Relaxed crystal structures

Ca2GaN (Cmcm), relaxed in r2SCAN+rVV10:
{"group": "Cmcm", "cell": {"a": 3.488, "b": 19.416, "c": 4.737}, "sites": [["Ca", "4c", 0, 0.1135, 0.25], ["Ca", "4c", 0, 0.2825, 0.25], ["Ga", "4c", 0, 0.4683, 0.25], ["N", "4c", 0, 0.6956, 0.25]]}

Li2NiN (P6/mmm), relaxed in r2SCAN+rVV10:
{"group": "P6/mmm", "cell": {"a": 3.756, "c": 3.463}, "sites": [["Li", "2c", "1/3", "2/3", 0], ["Ni", "1b", 0, 0, 0.5], ["N", "1a", 0, 0, 0]]}

Li2PtN (P6/mmm), relaxed in r2SCAN+rVV10:
{"group": "P6/mmm", "cell": {"a": 3.83, "c": 3.786}, "sites": [["Li", "2c", "1/3", "2/3", 0], ["Pt", "1b", 0, 0, 0.5], ["N", "1a", 0, 0, 0]]}

NaCa2N (R-3m), relaxed in r2SCAN+rVV10:
{"group": "R-3m", "cell": {"a": 3.591, "c": 28.743}, "sites": [["Ca", "6c", 0, 0, 0.29], ["Na", "3b", 0, 0, 0.5], ["N", "3a", 0, 0, 0]]}

Ca2MgN (R-3m), relaxed in r2SCAN+rVV10:
{"group": "R-3m", "cell": {"a": 3.515, "c": 26.612}, "sites": [["Ca", "6c", 0, 0, 0.2861], ["Mg", "3b", 0, 0, 0.5], ["N", "3a", 0, 0, 0]]}

Ca2HgN (P-3m1), relaxed in r2SCAN+rVV10:
{"group": "P-3m1", "cell": {"a": 3.578, "c": 7.707}, "sites": [["Ca", "2d", "1/3", "2/3", 0.1617], ["Hg", "1b", 0, 0, 0.5], ["N", "1a", 0, 0, 0]]}

Ca2HgN (P-3m1), relaxed in PBEsol:
{"group": "P-3m1", "cell": {"a": 3.546, "c": 7.781}, "sites": [["Ca", "2d", "1/3", "2/3", 0.1602], ["Hg", "1b", 0, 0, 0.5], ["N", "1a", 0, 0, 0]]}

Sr2HgN (P-3m1), relaxed in r2SCAN+rVV10:
{"group": "P-3m1", "cell": {"a": 3.864, "c": 7.771}, "sites": [["Sr", "2d", "1/3", "2/3", 0.1735], ["Hg", "1b", 0, 0, 0.5], ["N", "1a", 0, 0, 0]]}

Ca2HgN (P63/mmc), relaxed in r2SCAN+rVV10:
{"group": "P6_3/mmc", "cell": {"a": 3.603, "c": 15.113}, "sites": [["Ca", "4f", "1/3", "2/3", 0.0821], ["Hg", "2b", 0, 0, 0.25], ["N", "2a", 0, 0, 0]]}

Ca2HgN (R-3m), relaxed in r2SCAN+rVV10:
{"group": "R-3m", "cell": {"a": 3.541, "c": 24.005}, "sites": [["Ca", "6c", 0, 0, 0.2812], ["Hg", "3b", 0, 0, 0.5], ["N", "3a", 0, 0, 0]]}
